Relaxed surfaces of NbTeSe (P21/m)

Miller indices refer to the conventional cell with roughly a = 6.3 Å, b = 3.5 Å, c = 13.4 Å, beta = 93.8°. A slab's termination, or an adsorbate's site, needn't be the most stable one. Unless it was free, the lattice is the bulk crystal's, which may come from another functional.

A (214) slab (24 Nb, 24 Se and 24 Te atoms, net moment 0.1 μB), relaxed in r2SCAN+rVV10:
72
Lattice="9.4719 0 0 0.4691 17.0441 0 0 0 27.6123" pbc="T T F"
Se 7.749 1.419 7.616
Te 3.997 9.348 7.838
Te 1.732 0.33 8.176
Se 7.921 11.453 8.859
Nb 5.947 1.407 9.239
Se 7.404 7.802 9.152
Nb 6.139 9.844 9.179
Se 5.484 16.173 9.35
Te 3.864 2.909 9.545
Nb 9.141 0.707 9.722
Te 1.242 7.167 9.692
Nb 9.339 9.518 9.98
Te 1.886 11.184 10.082
Te 8.908 15.254 10.123
Nb 3.058 0.113 10.788
Se 4.553 6.525 10.788
Nb 3.238 8.69 10.828
Se 7.23 1.927 11.202
Se 2.792 14.843 11.161
Se 5.22 10.292 11.42
Te 8 5.617 11.554
Nb 6.46 7.956 11.732
Nb 6.752 16.477 11.703
Te 1.039 1.586 11.921
Te 6.172 13.824 11.885
Te 8.623 9.78 12.477
Se 1.95 5.146 12.582
Nb 0.504 7.267 12.589
Nb 0.784 15.819 12.61
Se 4.37 0.689 12.859
Se 9.549 13.39 12.934
Se 2.523 8.923 13.163
Te 5.322 4.256 13.263
Nb 3.957 6.674 13.4
Nb 4.204 15.198 13.43
Te 3.463 12.544 13.685
Te 7.797 0.193 13.928
Nb 7.303 6.063 14.212
Nb 7.525 14.584 14.182
Te 5.938 8.481 14.349
Se 8.736 3.815 14.45
Se 2.18 16.392 14.679
Se 6.89 12.048 14.753
Nb 1.284 5.471 15.023
Se 9.31 7.592 15.03
Nb 1.473 13.962 15.002
Te 2.637 2.957 15.135
Te 0.749 11.152 15.691
Te 5.557 15.957 15.727
Nb 4.8 4.781 15.88
Nb 4.977 13.305 15.909
Te 3.26 7.12 16.058
Se 6.04 2.445 16.192
Se 4.03 10.811 16.41
Se 8.937 14.938 16.451
Nb 8.022 4.047 16.785
Se 6.707 6.213 16.824
Nb 8.201 12.625 16.824
Te 9.373 1.553 17.53
Te 2.821 14.527 17.489
Nb 1.921 3.219 17.632
Te 0.546 5.571 17.92
Nb 2.119 12.03 17.89
Te 7.395 9.828 18.067
Se 6.245 13.609 18.262
Nb 5.12 2.894 18.433
Nb 5.313 11.33 18.373
Se 3.856 4.935 18.46
Se 3.339 1.285 18.753
Te 9.528 12.408 19.436
Te 7.263 3.389 19.775
Se 3.511 11.319 19.996

A (212) slab (24 Nb, 24 Se and 24 Te atoms), relaxed in r2SCAN+rVV10:
72
Lattice="9.4719 0 0 4.5056 14.6483 0 0 0 28.6706" pbc="T T F"
Se 7.757 0.532 7.427
Te 10.782 7.315 7.793
Se 5.238 9.643 8.263
Te 6.239 14.182 8.255
Te 3.85 2.435 8.911
Nb 5.949 0.93 8.999
Nb 3.446 8.166 8.961
Se 4.697 6.18 9.456
Te 8.671 9.667 9.511
Nb 9.158 0.37 9.634
Se 9.531 13.391 9.671
Nb 6.645 8.042 9.822
Te 8.001 5.683 10.138
Te 12.952 12.713 10.658
Nb 3.059 0.038 10.819
Se 7.227 1.922 10.77
Nb 10.008 7.435 10.848
Se 11.978 9.148 11.018
Se 1.841 5.321 11.367
Te 1.046 1.753 11.557
Se 6.836 12.541 11.777
Nb 3.725 6.96 11.901
Nb 10.773 14.264 11.871
Te 5.907 8.906 12.176
Te 5.27 4.66 12.341
Se 4.366 1.116 12.688
Te 10.198 11.755 12.75
Nb 7.245 6.5 12.92
Nb 4.825 13.864 12.933
Se 9.278 8.233 13.053
Se 8.697 4.459 13.463
Te 7.783 0.905 13.824
Nb 10.704 6.129 13.856
Se 4.103 11.611 13.882
Nb 8.238 13.465 13.888
Te 3.207 8.107 14.303
Te 2.618 3.777 14.368
Se 1.721 0.273 14.789
Nb 4.593 5.755 14.814
Te 7.513 10.979 14.847
Nb 11.564 13.067 14.783
Se 6.599 7.425 15.208
Se 6.019 3.652 15.618
Nb 5.505 12.669 15.738
Nb 8.052 5.384 15.751
Te 5.098 0.129 15.921
Se 10.931 10.768 15.982
Te 10.027 7.224 16.33
Te 9.39 2.979 16.495
Nb 2.099 4.924 16.77
Nb 9.029 12.269 16.8
Se 12.966 13.991 16.894
Te 4.779 10.131 17.114
Se 3.983 6.563 17.304
Se 3.318 2.736 17.653
Nb 5.288 4.45 17.822
Se 8.069 9.962 17.901
Nb 12.237 11.846 17.852
Te 6.85 13.82 18.013
Te 7.296 6.201 18.532
Nb 8.651 3.842 18.849
Nb 6.138 11.514 19.036
Se 10.271 13.141 19
Te 6.625 2.217 19.159
Se 10.6 5.704 19.214
Nb 2.379 3.718 19.709
Nb 9.348 10.954 19.672
Te 11.447 9.449 19.76
Se 10.058 2.241 20.408
Te 4.091 12.35 20.416
Te 4.514 4.569 20.878
Se 7.54 11.353 21.244
